Relaxed structures: P42/mnm RuO2(110) on Fm-3m AgCl(100)

4 cells of RuO2(110) on 5 of AgCl(100), with [1-1-2] along [01-3]; the film is strained by −1.1% and −2.7% in the plane and +0.7% along its normal. The learned potential PET-MAD placed the film on the substrate, for up to three pairs of terminations. DFT then relaxed up to 6 Å on each side of the interface, with the rest of the substrate held and the rest of the film rigid, and the same atoms of each slab alone.

The interface (40 Ag, 40 Cl, 64 O and 32 Ru atoms), relaxed in r2SCAN+rVV10:
176
Lattice="3.8906 7.7811 0 -7.7811 3.8906 0 0 0 48" pbc="T T F"
Cl 0.009 0.025 7.336
Cl -3.882 3.916 7.336
Cl 0.009 3.916 7.336
Cl -3.882 7.806 7.336
Cl 0.009 7.806 7.336
Ag -1.936 1.965 7.546
Ag -5.827 5.856 7.546
Ag -1.936 5.856 7.546
Ag 1.954 5.856 7.546
Ag -1.936 9.746 7.546
Ag -7.759 3.911 10.116
Ag -3.868 3.911 10.116
Ag 0.022 3.911 10.116
Ag -3.868 7.801 10.116
Ag 0.022 7.801 10.116
Cl -1.923 1.969 10.244
Cl -5.814 5.86 10.244
Cl -1.923 5.86 10.244
Cl 1.968 5.86 10.244
Cl -1.923 9.75 10.244
Cl 0 0 12.964
Ag -1.945 1.945 12.964
Cl -3.891 3.891 12.964
Cl 0 3.891 12.964
Ag -5.836 5.836 12.964
Ag -1.945 5.836 12.964
Ag 1.945 5.836 12.964
Cl -3.891 7.781 12.964
Cl 0 7.781 12.964
Ag -1.945 9.726 12.964
Ag 0 0 15.715
Cl -1.945 1.945 15.715
Ag -3.891 3.891 15.715
Ag 0 3.891 15.715
Cl -5.836 5.836 15.715
Cl -1.945 5.836 15.715
Cl 1.945 5.836 15.715
Ag -3.891 7.781 15.715
Ag 0 7.781 15.715
Cl -1.945 9.726 15.715
Cl 0 0 18.466
Ag -1.945 1.945 18.466
Cl -3.891 3.891 18.466
Cl 0 3.891 18.466
Ag -5.836 5.836 18.466
Ag -1.945 5.836 18.466
Ag 1.945 5.836 18.466
Cl -3.891 7.781 18.466
Cl 0 7.781 18.466
Ag -1.945 9.726 18.466
Ag 0 0 21.217
Cl -1.945 1.945 21.217
Ag -3.891 3.891 21.217
Ag 0 3.891 21.217
Cl -5.836 5.836 21.217
Cl -1.945 5.836 21.217
Cl 1.945 5.836 21.217
Ag -3.891 7.781 21.217
Ag 0 7.781 21.217
Cl -1.945 9.726 21.217
Ag -5.766 5.725 23.689
Cl -3.831 7.746 23.914
Cl 3.814 7.793 23.895
Ag -1.938 9.792 23.894
Cl 0.136 7.735 24.015
Ag -1.805 1.923 24.112
Cl -3.678 3.751 24.05
Cl -0.115 4.131 24.094
Ag 2.047 5.759 24.121
Ag -2.001 5.94 24.117
Cl -5.919 5.891 26.129
Cl -1.908 9.275 26.415
Ag -0.381 7.001 26.45
Ag 0.196 4.083 26.688
Ag -4.207 3.574 26.761
Cl 2.53 6.229 26.814
Ag -4.261 7.799 27.144
Ag -7.399 4.032 27.252
Cl -1.736 2.379 27.454
Cl -2.71 5.717 27.475
O 0.178 6.512 28.566
O 1.246 3.644 28.7
O -5.642 4.468 28.667
O -0.674 9.381 28.857
O -0.097 1.507 29.908
Ru -1.712 2.58 29.932
Ru -5.099 3.067 29.898
O -3.311 3.685 29.906
O -1.081 4.422 29.893
Ru 0.688 5.082 29.865
O 2.507 5.63 29.944
Ru -6.093 6.001 29.862
O -4.304 6.601 29.932
O -2.062 7.35 29.93
Ru -0.23 7.877 29.865
O 1.567 8.508 29.922
O -3.022 10.24 29.882
Ru -2.684 5.517 29.965
Ru 3.156 7.446 30.033
Ru -3.666 8.429 30.035
O 1.206 3.581 31.111
O -5.592 4.533 31.147
O 0.22 6.498 31.2
O -0.714 9.39 31.172
O -1.705 2.598 31.858
O -2.678 5.505 31.871
O 3.185 7.469 31.901
O -3.648 8.427 31.908
Ru -1.208 1.151 33.115
O 0.581 1.744 33.082
O -3.976 3.455 33.09
Ru 1.218 3.579 33.063
Ru -2.184 4.053 33.106
Ru -5.588 4.545 33.084
O -0.396 4.652 33.101
O 1.863 5.409 33.096
O -4.952 6.381 33.078
Ru 0.246 6.491 33.113
Ru -3.156 6.963 33.12
O -1.37 7.571 33.118
O 0.893 8.324 33.108
Ru -0.725 9.4 33.092
Ru -4.127 9.892 33.131
O -2.334 10.487 33.095
O -1.696 2.597 34.35
O -2.669 5.514 34.35
O 3.167 7.46 34.35
O -3.642 8.432 34.35
O 1.218 3.569 35.04
O -5.59 4.542 35.04
O 0.246 6.487 35.04
O -0.727 9.405 35.04
O -0.089 1.512 36.293
Ru -1.7 2.596 36.309
Ru -5.104 3.082 36.27
O -3.311 3.682 36.288
O -1.062 4.43 36.293
Ru 0.732 5.027 36.27
Ru -2.673 5.514 36.309
O 2.525 5.627 36.288
Ru -6.077 6 36.27
O -4.283 6.599 36.288
O -2.035 7.348 36.293
Ru 3.163 7.46 36.309
Ru -0.241 7.945 36.27
Ru -3.646 8.432 36.309
O 1.553 8.545 36.288
O -3.007 10.266 36.293
O 1.221 3.57 37.494
O -5.587 4.542 37.494
O 0.249 6.487 37.494
O -0.724 9.405 37.494
O -1.706 2.592 38.254
O -2.679 5.51 38.254
O 3.157 7.456 38.254
O -3.652 8.428 38.254
Ru 1.213 3.564 39.371
Ru -5.595 4.537 39.371
Ru 0.24 6.482 39.371
Ru -0.732 9.4 39.371
O 0.585 1.735 39.508
O -3.994 3.45 39.521
O -0.388 4.653 39.508
O 1.842 5.395 39.521
O -4.966 6.368 39.521
O -1.36 7.571 39.508
O 0.87 8.313 39.521
O -2.333 10.488 39.508
Ru -1.22 1.136 39.553
Ru -2.192 4.054 39.553
Ru -3.165 6.971 39.553
Ru -4.138 9.889 39.553
O -1.698 2.598 40.676
O -2.671 5.516 40.676
O 3.165 7.461 40.676
O -3.644 8.434 40.676

The strained slab of P42/mnm RuO2(110) alone (64 O and 32 Ru atoms), relaxed in r2SCAN+rVV10:
96
Lattice="3.8906 7.7811 0 -7.7811 3.8906 0 0 0 25.6" pbc="T T F"
O 1.248 3.587 6.813
O -5.561 4.559 6.812
O 0.275 6.505 6.812
O -0.697 9.423 6.813
Ru -5.081 3.099 7.916
Ru 0.755 5.044 7.916
Ru -6.053 6.016 7.916
Ru -0.217 7.962 7.916
O -0.078 1.523 7.986
O -3.273 3.7 7.993
O -1.051 4.441 7.986
O 2.563 5.646 7.993
O -4.245 6.618 7.993
O -2.023 7.358 7.985
O 1.591 8.563 7.993
O -2.996 10.277 7.986
Ru -1.676 2.611 8.149
Ru -2.648 5.529 8.149
Ru 3.187 7.475 8.149
Ru -3.621 8.447 8.149
O 1.242 3.585 9.242
O -5.567 4.557 9.242
O 0.269 6.503 9.242
O -0.703 9.421 9.242
O -1.672 2.613 10.008
O -2.644 5.531 10.008
O 3.192 7.477 10.008
O -3.617 8.449 10.008
Ru -1.185 1.154 11.24
O 0.606 1.752 11.193
O -3.951 3.475 11.193
Ru 1.246 3.586 11.17
Ru -2.158 4.072 11.24
Ru -5.563 4.559 11.17
O -0.366 4.67 11.193
O 1.885 5.42 11.193
O -4.923 6.393 11.193
Ru 0.273 6.504 11.17
Ru -3.131 6.99 11.24
O -1.339 7.588 11.193
O 0.913 8.338 11.193
Ru -0.7 9.422 11.17
Ru -4.103 9.908 11.24
O -2.312 10.506 11.193
O -1.672 2.613 12.456
O -2.644 5.531 12.456
O 3.192 7.477 12.456
O -3.617 8.449 12.456
O 1.243 3.586 13.146
O -5.565 4.558 13.146
O 0.271 6.504 13.146
O -0.702 9.422 13.146
O -0.065 1.529 14.399
Ru -1.676 2.613 14.416
Ru -5.079 3.099 14.376
O -3.286 3.698 14.394
O -1.037 4.447 14.399
Ru 0.756 5.044 14.376
Ru -2.648 5.531 14.416
O 2.55 5.644 14.394
Ru -6.052 6.016 14.376
O -4.258 6.616 14.394
O -2.01 7.365 14.399
Ru 3.187 7.476 14.416
Ru -0.216 7.962 14.376
Ru -3.621 8.449 14.416
O 1.577 8.562 14.394
O -2.983 10.283 14.399
O 1.246 3.586 15.601
O -5.562 4.559 15.601
O 0.273 6.504 15.601
O -0.699 9.422 15.601
O -1.681 2.609 16.36
O -2.654 5.527 16.36
O 3.182 7.473 16.36
O -3.627 8.445 16.36
Ru 1.238 3.581 17.477
Ru -5.571 4.554 17.477
Ru 0.265 6.499 17.477
Ru -0.708 9.417 17.477
O 0.61 1.751 17.614
O -3.969 3.467 17.627
O -0.363 4.669 17.614
O 1.867 5.412 17.627
O -4.941 6.385 17.627
O -1.336 7.587 17.614
O 0.894 8.33 17.627
O -2.308 10.505 17.614
Ru -1.195 1.152 17.66
Ru -2.167 4.07 17.66
Ru -3.14 6.988 17.66
Ru -4.113 9.906 17.66
O -1.674 2.614 18.782
O -2.646 5.532 18.782
O 3.189 7.478 18.782
O -3.619 8.45 18.782
